Relaxed structures from a DFT study of these cases:
- Ru in place of one Si atom in the top plane of the Si-terminated NbSi2(10-12) surface
- Ru in place of one Si atom 0.4 Å below the Si-terminated NbSi2(10-12) surface
- Ru in place of one Si atom 1.9 Å below the Si-terminated NbSi2(10-12) surface
- Ru in place of one Si atom 4.1 Å below the Si-terminated NbSi2(10-12) surface

They can include metastable forms, forms that only their symmetry keeps from distorting, and reference structures, such as a clean host or a free molecule. Many lattices were held, and may come from another functional. Learned potentials proposed many of the starting structures, and made any amorphous part.

A slab (24 Nb, 1 Ru and 51 Si atoms), relaxed in rev-vdW-DF2 with the first 24 atoms held:
76
Lattice="9.6135 0 0 0 10.6258 0 0 0 23.9" pbc="T T F"
Si 1.15 6.619 5.537
Si 5.957 6.619 5.537
Si 3.553 10.208 5.5
Si 8.36 10.208 5.5
Si 2.403 2.51 5.987
Si 7.21 2.51 5.987
Si 3.657 5.579 6.362
Si 8.464 5.579 6.362
Nb 1.202 9.098 6.381
Nb 6.008 9.098 6.381
Nb 0 1.47 6.812
Nb 4.807 1.47 6.812
Nb 1.202 4.468 7.243
Nb 6.008 4.468 7.243
Si 3.657 7.987 7.262
Si 8.464 7.987 7.262
Si 2.403 0.43 7.637
Si 7.21 0.43 7.637
Si 3.553 3.358 8.124
Si 8.36 3.358 8.124
Si 1.15 6.947 8.087
Si 5.957 6.947 8.087
Si 0 9.874 8.573
Si 4.807 9.874 8.573
Si 1.255 2.303 8.927
Si 6.066 2.302 8.918
Nb 3.593 5.832 8.973
Nb 8.4 5.835 8.981
Nb 2.393 8.824 9.419
Nb 7.199 8.822 9.416
Nb 3.602 1.2 9.844
Nb 8.41 1.2 9.83
Si 1.241 4.718 9.822
Si 6.053 4.709 9.826
Si 4.8 7.805 10.223
Si 9.604 7.8 10.221
Si 1.134 0.089 10.734
Si 5.943 0.083 10.731
Si 3.546 3.695 10.675
Si 8.368 3.689 10.687
Si 2.378 6.627 11.147
Si 7.184 6.63 11.158
Nb 6.034 2.567 11.532
Nb 1.204 2.582 11.551
Si 3.651 9.689 11.579
Si 8.457 9.689 11.565
Nb 4.8 5.611 11.964
Nb 9.608 5.61 11.965
Si 3.629 1.484 12.44
Si 8.472 1.466 12.426
Nb 1.173 8.562 12.428
Nb 5.983 8.579 12.441
Si 2.372 4.567 12.788
Si 7.205 4.577 12.787
Si 3.544 7.465 13.278
Si 8.32 7.451 13.293
Si 1.173 0.399 13.371
Si 6.003 0.397 13.369
Si 4.757 3.436 13.544
Si 0.006 3.33 13.787
Nb 8.389 9.927 14.149
Nb 3.568 9.951 14.163
Si 5.985 6.359 14.328
Si 1.165 6.459 14.301
Nb 2.419 2.377 14.53
Nb 7.19 2.388 14.492
Nb 3.583 5.273 14.944
Nb 8.4 5.284 14.939
Si 1.219 8.936 15.07
Si 6.013 8.911 15.062
Si 0.027 1.361 15.321
Si 4.793 1.159 15.51
Si 1.131 4.396 15.727
Si 3.831 7.736 15.683
Si 8.76 7.716 15.692
Ru 5.311 3.422 15.786

A slab (24 Nb, 1 Ru and 51 Si atoms), relaxed in rev-vdW-DF2 with the first 24 atoms held:
76
Lattice="9.6135 0 0 0 10.6258 0 0 0 23.9" pbc="T T F"
Si 1.15 6.619 5.537
Si 5.957 6.619 5.537
Si 3.553 10.208 5.5
Si 8.36 10.208 5.5
Si 2.403 2.51 5.987
Si 7.21 2.51 5.987
Si 3.657 5.579 6.362
Si 8.464 5.579 6.362
Nb 1.202 9.098 6.381
Nb 6.008 9.098 6.381
Nb 0 1.47 6.812
Nb 4.807 1.47 6.812
Nb 1.202 4.468 7.243
Nb 6.008 4.468 7.243
Si 3.657 7.987 7.262
Si 8.464 7.987 7.262
Si 2.403 0.43 7.637
Si 7.21 0.43 7.637
Si 3.553 3.358 8.124
Si 8.36 3.358 8.124
Si 1.15 6.947 8.087
Si 5.957 6.947 8.087
Si 0 9.874 8.573
Si 4.807 9.874 8.573
Si 1.253 2.306 8.93
Si 6.059 2.306 8.927
Nb 3.594 5.837 8.98
Nb 8.402 5.837 8.977
Nb 2.393 8.822 9.414
Nb 7.198 8.823 9.411
Nb 3.597 1.199 9.832
Nb 8.411 1.199 9.827
Si 1.251 4.718 9.822
Si 6.046 4.72 9.827
Si 0.005 7.799 10.249
Si 4.794 7.803 10.225
Si 1.138 0.081 10.722
Si 5.934 0.092 10.718
Si 3.562 3.694 10.691
Si 8.361 3.692 10.685
Si 7.184 6.623 11.149
Si 2.374 6.643 11.161
Nb 6.007 2.584 11.541
Nb 1.199 2.585 11.564
Si 3.646 9.692 11.569
Si 8.455 9.693 11.556
Nb 0.005 5.596 11.953
Nb 4.812 5.604 11.987
Si 3.679 1.48 12.433
Si 8.434 1.496 12.389
Nb 5.992 8.578 12.409
Nb 1.167 8.59 12.497
Si 7.209 4.542 12.801
Si 2.398 4.555 12.789
Si 5.961 0.411 13.317
Si 1.155 0.457 13.297
Si 3.512 7.473 13.305
Si 8.321 7.455 13.258
Si 0.01 3.256 13.843
Si 4.83 3.319 13.804
Nb 8.373 10.008 14.136
Si 1.226 6.382 14.225
Nb 3.571 9.951 14.153
Si 6.011 6.482 14.303
Nb 2.418 2.347 14.48
Nb 7.255 2.316 14.528
Nb 3.631 5.287 14.933
Nb 8.452 5.292 14.93
Si 6.047 8.994 15.05
Si 4.887 1.336 15.333
Si 1.19 9.508 15.281
Ru 0.116 1.124 15.447
Si 9.062 7.781 15.545
Si 1.211 4.389 15.711
Si 6.028 4.391 15.68
Si 4.01 7.731 15.679

A slab (24 Nb, 1 Ru and 51 Si atoms), relaxed in rev-vdW-DF2 with the first 24 atoms held:
76
Lattice="9.6135 0 0 0 10.6258 0 0 0 23.9" pbc="T T F"
Si 1.15 6.619 5.537
Si 5.957 6.619 5.537
Si 3.553 10.208 5.5
Si 8.36 10.208 5.5
Si 2.403 2.51 5.987
Si 7.21 2.51 5.987
Si 3.657 5.579 6.362
Si 8.464 5.579 6.362
Nb 1.202 9.098 6.381
Nb 6.008 9.098 6.381
Nb 0 1.47 6.812
Nb 4.807 1.47 6.812
Nb 1.202 4.468 7.243
Nb 6.008 4.468 7.243
Si 3.657 7.987 7.262
Si 8.464 7.987 7.262
Si 2.403 0.43 7.637
Si 7.21 0.43 7.637
Si 3.553 3.358 8.124
Si 8.36 3.358 8.124
Si 1.15 6.947 8.087
Si 5.957 6.947 8.087
Si 0 9.874 8.573
Si 4.807 9.874 8.573
Si 1.251 2.305 8.93
Si 6.058 2.301 8.922
Nb 3.589 5.834 8.973
Nb 8.403 5.833 8.979
Nb 2.389 8.823 9.409
Nb 7.199 8.824 9.418
Nb 3.609 1.203 9.831
Nb 8.41 1.2 9.835
Si 1.24 4.72 9.827
Si 6.05 4.714 9.833
Si 4.798 7.792 10.224
Si 9.603 7.8 10.219
Si 1.143 0.097 10.718
Si 5.945 0.095 10.72
Si 3.565 3.689 10.682
Si 8.348 3.694 10.704
Si 2.386 6.624 11.157
Si 7.199 6.614 11.164
Nb 6.014 2.572 11.52
Nb 1.187 2.59 11.551
Si 3.656 9.701 11.555
Si 8.466 9.705 11.562
Nb 0.006 5.596 11.987
Nb 4.811 5.61 11.984
Si 3.674 1.506 12.415
Nb 1.188 8.574 12.403
Nb 5.999 8.579 12.41
Si 8.46 1.501 12.451
Si 2.451 4.52 12.8
Si 7.137 4.572 12.844
Si 1.187 0.399 13.326
Si 6.01 0.397 13.31
Si 3.533 7.46 13.299
Si 8.353 7.477 13.28
Si 0.006 3.355 13.792
Ru 4.833 3.365 13.881
Nb 3.567 9.935 14.125
Nb 8.398 9.948 14.146
Si 1.201 6.492 14.29
Si 6.014 6.528 14.287
Nb 2.455 2.364 14.493
Nb 7.18 2.391 14.551
Nb 8.435 5.323 14.956
Nb 3.63 5.352 14.98
Si 1.242 8.989 15.044
Si 6.045 9.007 15.053
Si 0.055 1.345 15.31
Si 4.892 1.259 15.291
Si 1.197 4.433 15.697
Si 4.01 7.8 15.718
Si 8.834 7.753 15.68
Si 6.025 4.534 15.758

A slab (24 Nb, 1 Ru and 51 Si atoms), relaxed in rev-vdW-DF2 with the first 24 atoms held:
76
Lattice="9.6135 0 0 0 10.6258 0 0 0 23.9" pbc="T T F"
Si 1.15 6.619 5.537
Si 5.957 6.619 5.537
Si 3.553 10.208 5.5
Si 8.36 10.208 5.5
Si 2.403 2.51 5.987
Si 7.21 2.51 5.987
Si 3.657 5.579 6.362
Si 8.464 5.579 6.362
Nb 1.202 9.098 6.381
Nb 6.008 9.098 6.381
Nb 0 1.47 6.812
Nb 4.807 1.47 6.812
Nb 1.202 4.468 7.243
Nb 6.008 4.468 7.243
Si 3.657 7.987 7.262
Si 8.464 7.987 7.262
Si 2.403 0.43 7.637
Si 7.21 0.43 7.637
Si 3.553 3.358 8.124
Si 8.36 3.358 8.124
Si 1.15 6.947 8.087
Si 5.957 6.947 8.087
Si 0 9.874 8.573
Si 4.807 9.874 8.573
Si 1.258 2.307 8.93
Si 6.052 2.301 8.934
Nb 3.587 5.834 8.972
Nb 8.396 5.833 8.973
Nb 2.391 8.836 9.414
Nb 7.192 8.808 9.394
Nb 3.601 1.2 9.833
Nb 8.403 1.187 9.84
Si 1.231 4.725 9.819
Si 6.043 4.721 9.825
Si 4.789 7.802 10.219
Si 9.554 7.852 10.22
Si 1.084 0.095 10.713
Si 3.547 3.697 10.686
Si 8.35 3.685 10.685
Si 6.017 0.092 10.759
Si 2.369 6.626 11.144
Si 7.17 6.626 11.128
Nb 1.202 2.591 11.549
Nb 5.99 2.603 11.549
Si 3.648 9.706 11.563
Ru 8.443 9.73 11.777
Nb 4.783 5.606 11.98
Nb 9.604 5.601 11.969
Si 3.65 1.488 12.433
Nb 1.152 8.57 12.405
Nb 5.975 8.568 12.414
Si 8.42 1.488 12.457
Si 2.38 4.566 12.792
Si 7.178 4.562 12.792
Si 8.312 7.514 13.21
Si 3.512 7.466 13.295
Si 1.161 0.408 13.369
Si 5.999 0.411 13.375
Si 4.793 3.356 13.788
Si 9.596 3.36 13.767
Nb 3.552 9.941 14.137
Si 1.178 6.497 14.307
Si 5.967 6.51 14.319
Nb 8.353 9.99 14.341
Nb 2.396 2.381 14.496
Nb 7.19 2.397 14.532
Nb 3.583 5.323 14.942
Nb 8.395 5.326 14.913
Si 1.191 8.972 15.059
Si 5.961 8.976 15.061
Si 0.051 1.399 15.311
Si 4.839 1.355 15.309
Si 8.648 7.747 15.63
Si 1.159 4.409 15.669
Si 5.958 4.429 15.686
Si 3.876 7.764 15.701
